Relaxed surfaces of Ge2HfZrTeSb (P4/nmm)

Miller indices refer to the conventional cell with roughly a = 3.8 Å, c = 17.2 Å. A slab's termination, or an adsorbate's site, needn't be the most stable one. Unless it was free, the lattice is the bulk crystal's, which may come from another functional.

A (001) slab (4 Ge, 2 Hf, 2 Sb, 2 Te and 2 Zr atoms), relaxed in r2SCAN+rVV10:
12
Lattice="3.834 0 0 0 3.834 0 0 0 30.0938" pbc="T T F"
Te 0.959 0.959 7.36
Hf 2.876 2.876 8.63
Ge 2.876 0.959 10.748
Ge 0.959 2.876 10.748
Zr 0.959 0.959 12.879
Sb 2.876 2.876 14.09
Sb 0.959 0.959 16.004
Zr 2.876 2.876 17.215
Ge 2.876 0.959 19.346
Ge 0.959 2.876 19.346
Hf 0.959 0.959 21.464
Te 2.876 2.876 22.734

A (110) slab (16 Ge, 8 Hf, 8 Sb, 8 Te and 8 Zr atoms), relaxed in r2SCAN+rVV10:
48
Lattice="5.4222 0 0 0 17.1801 0 0 0 25.8443" pbc="T T F"
Ge 3.575 4.512 7.893
Ge 4.558 12.668 7.893
Te 5.416 1.144 8.542
Sb 2.622 7.216 8.531
Sb 0.089 9.964 8.531
Te 2.718 16.036 8.542
Hf 2.679 2.134 9.022
Zr 5.335 6.377 8.987
Zr 2.799 10.803 8.987
Hf 0.032 15.046 9.022
Ge 1.302 4.245 10.202
Ge 1.409 12.935 10.202
Ge 4.09 4.227 10.349
Ge 4.044 12.953 10.349
Te 2.702 0.99 11.569
Hf 5.409 2.109 11.554
Zr 2.679 6.433 11.556
Sb 5.373 7.639 11.564
Sb 2.76 9.541 11.564
Zr 0.032 10.747 11.556
Hf 2.725 15.071 11.554
Te 0.009 16.19 11.569
Ge 1.315 4.273 12.834
Ge 1.396 12.907 12.834
Ge 4.026 4.273 13.011
Ge 4.107 12.907 13.011
Te 5.413 0.99 14.275
Hf 2.698 2.109 14.29
Zr 5.39 6.433 14.289
Sb 2.662 7.639 14.281
Sb 0.049 9.541 14.281
Zr 2.743 10.747 14.289
Hf 0.014 15.071 14.29
Te 2.72 16.19 14.275
Ge 1.378 4.227 15.496
Ge 1.333 12.953 15.496
Ge 4.013 4.245 15.642
Ge 4.12 12.935 15.642
Hf 5.39 2.134 16.822
Hf 2.743 15.046 16.822
Zr 2.624 6.377 16.857
Zr 0.088 10.803 16.857
Te 2.704 1.144 17.302
Sb 5.333 7.216 17.313
Sb 2.8 9.964 17.313
Te 0.007 16.036 17.302
Ge 0.864 4.512 17.952
Ge 1.847 12.668 17.952

A (102) slab (12 Ge, 6 Hf, 6 Sb, 6 Te and 6 Zr atoms), relaxed in r2SCAN+rVV10:
36
Lattice="3.834 0 0 0 18.8137 0 0 0 24.6032" pbc="T T F"
Te 0.959 14.567 7.297
Sb 0.959 5.183 7.623
Ge 0.959 10.659 7.89
Ge 0.959 0.963 7.961
Hf 2.876 12.797 8.716
Zr 2.876 3.109 8.832
Zr 0.959 8.019 8.813
Hf 0.959 17.231 8.977
Ge 2.876 10.011 9.535
Ge 2.876 0.398 9.63
Sb 2.876 6.037 9.908
Te 2.876 15.454 10.141
Sb 0.959 3.401 11.033
Te 0.959 12.848 10.952
Ge 0.959 9.072 11.408
Ge 0.959 18.4 11.544
Hf 2.876 11.017 12.245
Zr 0.959 6.31 12.251
Zr 2.876 1.565 12.353
Hf 0.959 15.672 12.358
Ge 2.876 8.288 13.06
Ge 2.876 17.617 13.196
Sb 2.876 4.474 13.57
Te 2.876 13.84 13.651
Te 0.959 11.235 14.463
Sb 0.959 1.838 14.695
Ge 0.959 7.477 14.973
Ge 0.959 16.678 15.068
Hf 2.876 9.458 15.626
Zr 0.959 4.766 15.772
Zr 2.876 18.669 15.791
Hf 0.959 13.892 15.888
Ge 2.876 6.912 16.642
Ge 2.876 16.03 16.714
Sb 2.876 2.692 16.98
Te 2.876 12.122 17.306

A (112) slab (16 Ge, 8 Hf, 8 Sb, 8 Te and 8 Zr atoms), relaxed in r2SCAN+rVV10:
48
Lattice="5.4222 0 0 0 18.0154 0 0 0 25.3417" pbc="T T F"
Te 2.761 17.501 7.534
Sb 0.014 8.519 7.554
Ge 0.864 11.192 7.856
Ge 4.518 2.764 7.951
Hf 0.071 0.236 8.313
Zr 2.708 9.161 8.315
Sb 0.059 5.05 9.52
Te 2.719 14.054 9.473
Zr 2.754 4.102 9.637
Hf 5.405 13.038 9.71
Ge 1.408 1.708 10.144
Ge 4.077 1.66 10.217
Ge 4.026 10.724 10.208
Te 0.025 16.101 10.189
Sb 2.666 7.095 10.293
Ge 1.408 10.692 10.289
Hf 2.743 17.224 10.589
Zr 5.4 8.245 10.665
Zr 0.03 3.305 12.097
Hf 2.695 12.329 12.127
Sb 2.758 4.404 12.507
Te 5.411 13.372 12.529
Ge 1.416 0.834 12.566
Ge 4.049 9.874 12.639
Ge 4.085 0.797 12.703
Sb 5.375 6.268 12.835
Ge 1.295 9.837 12.776
Te 2.722 15.315 12.813
Zr 2.681 7.367 13.245
Hf 0.016 16.358 13.215
Zr 2.733 2.427 14.677
Hf 5.39 11.463 14.752
Sb 0.045 3.577 15.049
Ge 4.056 9.012 15.125
Ge 1.303 17.995 15.053
Ge 4.107 17.963 15.134
Ge 1.303 8.964 15.198
Te 2.686 12.586 15.153
Hf 2.729 15.649 15.632
Zr 5.379 6.57 15.704
Sb 2.652 5.622 15.822
Te 5.414 14.633 15.869
Zr 0.003 1.511 17.026
Hf 2.64 10.436 17.028
Ge 3.615 7.908 17.391
Ge 1.847 17.495 17.486
Sb 2.697 2.152 17.787
Te 5.372 11.186 17.808

A (112) slab (16 Ge, 8 Hf, 8 Sb, 8 Te and 8 Zr atoms), relaxed in r2SCAN+rVV10:
48
Lattice="5.4222 0 0 0 18.0154 0 0 0 24.0603" pbc="T T F"
Te 2.711 14.004 7.494
Sb 0 5.04 7.631
Zr 2.711 4.033 7.712
Hf 0 13.006 7.825
Ge 1.381 1.539 8.212
Ge 4.041 1.539 8.212
Te 0 16.122 8.176
Ge 1.369 10.621 8.252
Ge 4.053 10.621 8.252
Sb 2.711 7.21 8.397
Hf 2.711 17.127 8.813
Zr 0 8.162 8.884
Zr 0 3.294 10.062
Hf 2.711 12.303 10.139
Sb 2.711 4.429 10.459
Te 0 13.373 10.521
Ge 1.375 0.814 10.687
Ge 4.047 0.814 10.687
Ge 1.343 9.873 10.752
Ge 4.079 9.873 10.752
Sb 0 6.233 11.032
Te 2.711 15.303 10.987
Hf 0 16.394 11.263
Zr 2.711 7.388 11.365
Zr 2.711 2.468 12.695
Hf 0 11.477 12.797
Sb 0 3.623 13.028
Te 2.711 12.568 13.073
Ge 1.343 17.998 13.308
Ge 4.079 17.998 13.308
Ge 1.375 9.042 13.373
Ge 4.047 9.042 13.373
Te 0 14.498 13.539
Sb 2.711 5.427 13.601
Hf 2.711 15.568 13.921
Zr 0 6.561 13.998
Zr 0 1.693 15.177
Hf 2.711 10.744 15.247
Sb 2.711 2.646 15.664
Ge 1.381 8.317 15.848
Ge 4.041 8.317 15.848
Ge 1.369 17.25 15.808
Ge 4.053 17.25 15.808
Te 0 11.749 15.884
Hf 0 14.865 16.235
Zr 2.711 5.823 16.348
Sb 0 4.816 16.429
Te 2.711 13.867 16.566

A (113) slab (20 Ge, 10 Hf, 10 Sb, 10 Te and 10 Zr atoms), relaxed in r2SCAN+rVV10:
60
Lattice="5.4222 0 0 2.7111 19.008 0 0 0 26.6478" pbc="T T F"
Te 5.422 17.227 7.46
Zr 5.422 4.089 7.745
Sb 2.711 5.008 7.718
Ge 1.29 1.566 7.838
Ge 4.132 1.566 7.838
Hf 2.711 18.15 8.184
Sb 5.422 7.175 8.821
Te 5.422 13.676 8.758
Hf 2.711 12.744 9.011
Ge 4.097 10.385 9.162
Ge 6.747 10.385 9.162
Zr 2.711 7.905 9.454
Zr 2.711 2.963 9.926
Te 2.711 15.809 9.854
Ge 1.353 0.438 10.245
Ge 4.069 0.438 10.245
Hf 5.422 16.917 10.409
Sb 5.422 4.036 10.527
Sb 2.711 5.718 11.316
Hf 5.422 11.8 11.273
Ge 1.381 9.331 11.573
Ge 4.041 9.331 11.573
Te 2.711 12.824 11.744
Zr 5.422 6.827 11.825
Zr 5.422 1.765 12.406
Te 5.422 14.728 12.392
Ge 4.082 18.242 12.624
Ge 6.762 18.242 12.624
Sb 2.711 2.811 12.876
Hf 2.711 15.762 12.886
Sb 5.422 4.597 13.771
Hf 2.711 10.654 13.761
Ge 1.34 8.173 14.023
Ge 4.082 8.173 14.023
Zr 2.711 5.643 14.241
Te 5.422 11.688 14.256
Zr 2.711 0.581 14.822
Te 2.711 13.592 14.904
Ge 4.041 17.085 15.075
Ge 6.803 17.085 15.075
Sb 5.422 1.69 15.331
Hf 5.422 14.616 15.375
Sb 2.711 3.372 16.121
Hf 5.422 9.499 16.239
Ge 1.358 6.97 16.402
Ge 4.064 6.97 16.402
Zr 5.422 4.445 16.722
Te 2.711 10.607 16.793
Zr 2.711 18.51 17.194
Ge 4.097 16.03 17.486
Ge 6.747 16.03 17.486
Hf 2.711 13.672 17.637
Sb 2.711 0.233 17.827
Te 5.422 12.74 17.89
Hf 2.711 8.266 18.464
Ge 1.421 5.842 18.81
Ge 4.001 5.842 18.81
Sb 5.422 2.4 18.93
Zr 2.711 3.319 18.903
Te 5.422 9.189 19.188
